Relaxed structures: Pmn21 Cu2ZnSiS4(010) on R-3m NaInSe2(01-12)

2 cells of Cu2ZnSiS4(010) on 3 of NaInSe2(01-12), with [100] along [01-1-1]; the film is strained by −0.2% and −2.1% in the plane and +1.1% along its normal. The learned potential PET-MAD placed the film on the substrate, for up to three pairs of terminations. DFT then relaxed up to 6 Å on each side of the interface, with the rest of the substrate held and the rest of the film rigid, and the same atoms of each slab alone.

The interface (24 Cu, 21 In, 21 Na, 48 S, 42 Se, 12 Si and 12 Zn atoms), relaxed in r2SCAN+rVV10:
180
Lattice="0 7.27 0 -11.9385 0 0 0 0 56" pbc="T T F"
Se -11.913 5.424 6.832
Se -7.933 5.424 6.832
Se -3.954 5.424 6.832
Na -11.931 0.602 8.439
Na -7.951 0.602 8.439
Na -3.972 0.602 8.439
In -9.927 4.713 8.395
In -5.948 4.713 8.395
In -1.968 4.713 8.395
Se -7.964 3.268 9.875
Se -3.985 3.268 9.875
Se -0.005 3.268 9.875
Se -9.943 6.663 10.239
Se -5.964 6.663 10.239
Se -1.984 6.663 10.239
Na -9.947 1.908 11.678
Na -5.968 1.908 11.678
Na -1.988 1.908 11.678
In -11.937 5.431 11.705
In -7.957 5.431 11.705
In -3.978 5.431 11.705
Se -9.949 4.356 13.274
Se -5.969 4.356 13.274
Se -1.99 4.356 13.274
Se -7.959 0.382 13.386
Se -3.98 0.382 13.386
Se 0 0.382 13.386
Na -7.959 2.913 14.965
Na -3.98 2.913 14.965
Na 0 2.913 14.965
In -9.949 6.548 14.965
In -5.969 6.548 14.965
In -1.99 6.548 14.965
Se -7.959 5.445 16.544
Se -3.98 5.445 16.544
Se 0 5.445 16.544
Se -9.949 1.471 16.656
Se -5.969 1.471 16.656
Se -1.99 1.471 16.656
In -7.959 0.367 18.235
In -3.98 0.367 18.235
In 0 0.367 18.235
Na -9.949 4.003 18.235
Na -5.969 4.003 18.235
Na -1.99 4.003 18.235
Se -9.949 6.534 19.813
Se -5.969 6.534 19.813
Se -1.99 6.534 19.813
Se -7.959 2.56 19.926
Se -3.98 2.56 19.926
Se 0 2.56 19.926
In -9.949 1.457 21.504
In -5.969 1.457 21.504
In -1.99 1.457 21.504
Na -7.959 5.092 21.504
Na -3.98 5.092 21.504
Na 0 5.092 21.504
Se -7.959 0.353 23.083
Se -3.98 0.353 23.083
Se 0 0.353 23.083
Se -9.949 3.65 23.196
Se -5.969 3.65 23.196
Se -1.99 3.65 23.196
In -3.982 2.53 24.742
Na -1.955 6.106 24.744
In -11.913 2.554 24.775
In -7.979 2.567 24.79
Na -6.01 6.118 24.751
Na -9.938 6.172 24.826
Se -6.02 1.338 26.228
Se -1.943 1.329 26.189
Se -9.94 1.405 26.412
Se -3.987 4.8 26.451
Se -11.907 4.814 26.604
Se -7.969 4.795 26.594
In -5.944 3.385 27.933
In -2.015 3.388 27.86
Na -3.985 7.207 28.069
In -9.96 3.439 28.191
Na -0.014 0.079 28.371
Na -7.925 0.205 28.351
Se -3.944 2.437 29.28
Se -0.199 2.696 29.61
Se -7.8 2.874 29.735
S -4.412 0.333 31.749
S -10.392 0.382 31.725
Cu -6.796 3.974 31.748
Cu -0.6 3.88 31.829
S -4.55 4.226 31.805
S -10.345 4.274 31.792
Cu -0.572 0.347 32.394
Cu -6.501 0.449 32.406
S -1.665 5.732 32.695
S -7.59 5.847 32.787
Zn -9.811 2.317 32.94
Zn -3.873 2.3 32.917
Si -3.83 5.887 32.88
Si -9.73 5.966 32.883
S -1.521 2.235 33.087
S -7.483 2.281 33.141
S -4.415 5.944 34.939
Zn -0.8 5.897 34.877
S -10.416 5.961 34.906
Zn -6.728 5.917 34.958
S -10.597 2.308 35.114
Si -6.752 2.293 35.14
S -4.621 2.298 35.123
Si -0.79 2.279 35.102
Cu -9.69 0.481 36.1
Cu -3.705 0.484 36.111
S -1.461 0.528 36.141
S -1.474 4.022 36.142
Cu -3.718 4.124 36.102
Cu -9.703 4.152 36.087
S -7.445 0.545 36.167
S -7.455 4.035 36.166
S -10.432 0.382 38.258
S -4.463 0.382 38.258
Cu -6.717 0.511 38.325
Cu -0.748 0.511 38.325
Cu -6.722 4.074 38.322
Cu -0.753 4.074 38.322
S -10.434 4.206 38.26
S -4.465 4.206 38.26
Si -9.744 5.928 39.33
S -7.617 5.929 39.275
Si -3.775 5.928 39.33
S -1.647 5.929 39.275
Zn -9.786 2.294 39.449
Zn -3.817 2.294 39.449
S -7.464 2.293 39.526
S -1.495 2.293 39.526
S -10.452 5.929 41.341
S -4.483 5.929 41.341
Zn -6.802 5.93 41.425
Zn -0.833 5.93 41.425
Si -6.765 2.295 41.541
Si -0.796 2.295 41.541
S -10.606 2.294 41.595
S -4.637 2.294 41.595
Cu -9.706 0.439 42.546
Cu -3.736 0.439 42.546
Cu -9.707 4.15 42.545
Cu -3.737 4.15 42.545
S -7.45 0.571 42.612
S -1.481 0.571 42.612
S -7.452 4.019 42.61
S -1.482 4.019 42.61
S -10.447 0.407 44.693
S -4.477 0.407 44.693
S -10.45 4.194 44.693
S -4.48 4.194 44.693
Cu -6.727 0.526 44.789
Cu -0.758 0.526 44.789
Cu -6.731 4.065 44.784
Cu -0.762 4.065 44.784
Si -9.751 5.934 45.721
S -7.624 5.931 45.714
Si -3.782 5.934 45.721
S -1.655 5.931 45.714
Zn -9.769 2.301 45.917
Zn -3.799 2.301 45.917
S -7.45 2.298 46.006
S -1.481 2.298 46.006
S -10.496 5.934 47.719
S -4.527 5.934 47.719
Zn -6.886 5.939 47.92
Zn -0.917 5.939 47.92
S -10.617 2.298 48.088
Si -6.795 2.301 48.064
S -4.647 2.298 48.088
Si -0.826 2.301 48.064
Cu -9.44 0.456 48.442
Cu -3.471 0.456 48.442
Cu -9.444 4.141 48.439
Cu -3.475 4.141 48.439
S -7.392 0.58 49.177
S -1.423 0.58 49.177
S -7.394 4.023 49.172
S -1.425 4.023 49.172

The strained slab of Pmn21 Cu2ZnSiS4(010) alone (24 Cu, 48 S, 12 Si and 12 Zn atoms), relaxed in r2SCAN+rVV10:
96
Lattice="0 7.27 0 -11.9385 0 0 0 0 30.72" pbc="T T F"
S -10.366 0.373 6.624
S -4.397 0.373 6.624
S -10.366 4.184 6.623
S -4.397 4.184 6.623
Cu -6.465 0.474 7.319
Cu -0.496 0.474 7.319
Cu -6.465 4.082 7.319
Cu -0.496 4.082 7.319
Si -9.774 5.914 7.73
S -7.62 5.913 7.714
Si -3.805 5.914 7.73
S -1.65 5.913 7.714
Zn -9.843 2.279 7.869
Zn -3.874 2.279 7.869
S -7.493 2.278 8.052
S -1.523 2.278 8.052
S -10.418 5.912 9.786
S -4.448 5.912 9.786
Zn -6.763 5.914 9.883
Zn -0.794 5.914 9.883
S -10.596 2.277 10.066
Si -6.756 2.278 10.063
S -4.627 2.277 10.066
Si -0.787 2.278 10.063
Cu -9.7 0.42 11.008
Cu -3.73 0.42 11.008
Cu -9.701 4.135 11.01
Cu -3.731 4.135 11.01
S -7.454 0.537 11.096
S -1.485 0.537 11.096
S -7.455 4.019 11.094
S -1.486 4.019 11.094
S -10.425 0.363 13.184
S -4.455 0.363 13.184
Cu -6.715 4.055 13.247
Cu -0.746 4.055 13.247
S -10.427 4.188 13.185
S -4.458 4.188 13.185
Cu -6.71 0.492 13.251
Cu -0.741 0.492 13.251
S -7.61 5.91 14.2
S -1.64 5.91 14.2
Si -9.737 5.91 14.255
Si -3.767 5.91 14.255
Zn -9.779 2.275 14.374
Zn -3.81 2.275 14.374
S -7.457 2.274 14.451
S -1.488 2.274 14.451
S -10.445 5.911 16.266
Zn -6.795 5.911 16.35
S -4.475 5.911 16.266
Zn -0.826 5.911 16.35
S -10.599 2.276 16.52
Si -6.758 2.276 16.466
S -4.629 2.276 16.52
Si -0.788 2.276 16.466
Cu -9.698 0.42 17.471
Cu -3.729 0.42 17.471
S -7.443 0.553 17.538
S -1.473 0.553 17.538
S -7.444 4 17.535
S -1.475 4 17.535
Cu -9.699 4.131 17.47
Cu -3.73 4.131 17.47
S -10.439 0.389 19.619
S -4.47 0.389 19.619
S -10.442 4.175 19.618
S -4.473 4.175 19.618
Cu -6.72 0.507 19.714
Cu -0.751 0.507 19.714
Cu -6.724 4.046 19.709
Cu -0.755 4.046 19.709
Si -9.744 5.916 20.646
S -7.617 5.913 20.639
Si -3.775 5.916 20.646
S -1.648 5.913 20.639
Zn -9.761 2.282 20.842
Zn -3.792 2.282 20.842
S -7.443 2.279 20.931
S -1.474 2.279 20.931
S -10.489 5.915 22.644
S -4.52 5.915 22.644
Zn -6.879 5.92 22.845
Zn -0.91 5.92 22.845
S -10.61 2.279 23.013
Si -6.788 2.282 22.989
S -4.64 2.279 23.013
Si -0.819 2.282 22.989
Cu -9.433 0.437 23.367
Cu -3.464 0.437 23.367
Cu -9.437 4.122 23.364
Cu -3.468 4.122 23.364
S -7.385 0.561 24.102
S -1.416 0.561 24.102
S -7.387 4.005 24.098
S -1.418 4.005 24.098
